Relaxed crystal structures

Co3S4 (C2/m), relaxed in r2SCAN:
{"group": "I2/m", "cell": {"a": 5.826, "b": 3.363, "c": 10.402, "beta": 89.22}, "sites": [["Co", "2a", 0, 0, 0], ["Co", "4i", 0.9899, 0, 0.2578], ["S", "4i", 0.3356, 0, 0.3608], ["S", "4i", 0.3243, 0, 0.8644]]}

Co2S3 (C2/m), relaxed in r2SCAN:
{"group": "C2/m", "cell": {"a": 13.931, "b": 3.343, "c": 6.825, "beta": 106.85}, "sites": [["Co", "4i", 0.0988, 0, 0.7959], ["Co", "4i", 0.3495, 0, 0.6683], ["S", "4i", 0.1454, 0, 0.1128], ["S", "4i", 0.4902, 0, 0.3061], ["S", "4i", 0.823, 0, 0.4358]]}

Co5S6 (R-3), relaxed in r2SCAN:
{"group": "R-3", "cell": {"a": 5.813, "c": 15.718}, "sites": [["Co", "3a", 0, 0, 0], ["Co", "6c", 0, 0, 0.1673], ["Co", "6c", 0, 0, 0.339], ["S", "18f", 0.3377, 0.0061, 0.0761]]}

CoS (P63/mmc), relaxed in PBE:
{"group": "P6_3/mmc", "cell": {"a": 3.346, "c": 5.135}, "sites": [["Co", "2a", 0, 0, 0], ["S", "2c", "1/3", "2/3", 0.25]]}

Co2S3 (R3), relaxed in r2SCAN:
{"group": "R3", "cell": {"a": 5.807, "c": 16.707}, "sites": [["Co", "3a", 0, 0, 0.202], ["Co", "9b", 0.3383, -0.0081, 0.0078], ["S", "3a", 0, 0, 0.0728], ["S", "3a", 0, 0, 0.4107], ["S", "3a", 0, 0, 0.743], ["S", "9b", 0.6639, -0.0021, 0.9344]]}
